Relaxed structures: P63/mmc La(0001) on P63/mmc CuScO2(10-10)

6 cells of La(0001) on 2 of CuScO2(10-10), with [1-100] along [1-210]; the film is strained by +1.1% and −1.1% in the plane and +0.0% along its normal. The learned potential PET-MAD placed the film on the substrate, for up to three pairs of terminations. DFT then relaxed up to 6 Å on each side of the interface, with the rest of the substrate held and the rest of the film rigid, and the same atoms of each slab alone.

The interface (Cu28La24O56Sc28), relaxed in r2SCAN+rVV10:
136
Lattice="6.4243 0 0 0 11.3781 0 0 0 43.2" pbc="T T F"
O 1.606 1.024 7.136
O 4.818 1.024 7.136
O 1.598 4.655 7.144
O 4.81 4.655 7.144
Cu 1.605 2.839 7.176
Cu 4.817 2.839 7.176
Sc 3.211 0.205 8.009
Sc 6.424 0.205 8.009
Sc 3.204 5.48 8.011
Sc 6.416 5.48 8.011
O 1.606 6.707 8.865
O 4.818 6.707 8.865
O 1.609 10.358 8.867
O 4.822 10.358 8.867
Cu 1.608 8.532 9.007
Cu 4.82 8.532 9.007
O 0.001 1.018 9.871
O 3.213 1.018 9.871
Cu 0 2.844 9.875
Cu 3.212 2.844 9.875
O 3.21 4.671 9.874
O 6.422 4.671 9.874
Sc 1.604 5.744 10.745
Sc 4.816 5.744 10.745
Sc 1.607 11.324 10.744
Sc 4.819 11.324 10.744
Cu 0 8.534 11.65
Cu 3.212 8.534 11.65
O 3.211 6.718 11.68
O 6.423 6.718 11.68
O 0.001 10.351 11.68
O 3.213 10.351 11.68
O 1.606 1.02 12.582
O 4.818 1.02 12.582
Cu 1.606 2.845 12.582
Cu 4.818 2.845 12.582
O 1.606 4.669 12.582
O 4.818 4.669 12.582
Sc 0 0 13.509
Sc 3.212 0 13.509
Sc 0 5.689 13.509
Sc 3.212 5.689 13.509
O 1.606 6.709 14.437
O 4.818 6.709 14.437
Cu 1.606 8.534 14.437
Cu 4.818 8.534 14.437
O 1.606 10.358 14.437
O 4.818 10.358 14.437
O 0 1.02 15.364
O 3.212 1.02 15.364
Cu 0 2.845 15.364
Cu 3.212 2.845 15.364
O 0 4.669 15.364
O 3.212 4.669 15.364
Sc 1.606 0 16.291
Sc 4.818 0 16.291
Sc 1.606 5.689 16.291
Sc 4.818 5.689 16.291
O 0 6.709 17.218
O 3.212 6.709 17.218
Cu 0 8.534 17.218
Cu 3.212 8.534 17.218
O 0 10.358 17.218
O 3.212 10.358 17.218
O 1.606 1.02 18.146
O 4.818 1.02 18.146
Cu 1.606 2.845 18.146
Cu 4.818 2.845 18.146
O 1.606 4.669 18.146
O 4.818 4.669 18.146
Sc 0 0 19.073
Sc 3.212 0 19.073
Sc 0 5.689 19.073
Sc 3.212 5.689 19.073
O 1.606 6.709 20
O 4.818 6.709 20
Cu 1.606 8.534 20
Cu 4.818 8.534 20
O 1.606 10.358 20
O 4.818 10.358 20
Cu 3.259 2.846 20.823
Cu 6.378 2.846 20.844
O 0.005 1.04 20.905
O 3.208 1.044 20.893
O 3.207 4.647 20.895
O 0.002 4.651 20.908
Sc 4.81 0.074 21.835
Sc 4.807 5.62 21.836
Sc 1.611 0.054 21.861
Sc 1.608 5.635 21.862
Cu 3.532 8.534 22.457
O 3.255 6.706 22.659
O 6.375 6.691 22.747
Cu 6.311 8.536 22.747
O 3.261 10.363 22.655
O 6.376 10.381 22.745
O 1.635 0.912 23.714
Cu 4.88 2.846 23.715
O 1.627 4.776 23.717
O 4.758 1.018 23.785
O 4.752 4.673 23.784
Cu 1.869 8.543 24.125
Sc 6.417 0.021 24.579
Sc 6.408 5.674 24.579
Sc 3.12 5.868 24.61
Sc 3.127 11.202 24.609
Cu 1.127 2.862 25.171
Cu 3.935 8.537 25.279
O 4.968 6.801 25.578
O 4.986 10.264 25.584
O 1.511 6.273 25.979
O 1.526 10.812 25.988
La 0.826 8.549 26.647
La 4.536 2.848 26.782
La 1.318 1.032 27.693
La 1.309 4.705 27.704
La 4.102 6.641 27.73
La 4.092 10.439 27.726
La 5.451 1.119 30.446
La 5.591 8.597 30.403
La 5.454 4.708 30.453
La 2.212 6.806 30.473
La 2.217 10.407 30.471
La 2.408 2.926 30.561
La 1.357 1.063 33.466
La 4.569 2.96 33.466
La 1.357 4.856 33.466
La 4.569 6.752 33.466
La 1.357 8.649 33.466
La 4.569 10.545 33.466
La 3.482 1.066 36.231
La 0.269 2.962 36.231
La 3.482 4.859 36.231
La 0.269 6.755 36.231
La 3.482 8.651 36.231
La 0.269 10.548 36.231

The strained slab of P63/mmc La(0001) alone (La24), relaxed in r2SCAN+rVV10:
24
Lattice="6.4243 0 0 0 11.3781 0 0 0 22.4" pbc="T T F"
La 1.956 0.993 6.836
La 5.167 2.857 6.83
La 1.986 4.774 6.841
La 5.165 6.681 6.83
La 1.962 8.544 6.836
La 5.186 10.461 6.836
La 6.272 4.785 9.644
La 3.058 10.481 9.648
La 6.271 0.989 9.705
La 3.06 2.896 9.709
La 3.06 6.68 9.711
La 6.271 8.582 9.704
La 2.002 1.002 12.759
La 5.214 2.898 12.759
La 2.002 4.795 12.759
La 5.214 6.691 12.759
La 2.002 8.587 12.759
La 5.214 10.484 12.759
La 4.127 1.004 15.524
La 0.915 2.901 15.524
La 4.127 4.797 15.524
La 0.915 6.694 15.524
La 4.127 8.59 15.524
La 0.915 10.486 15.524
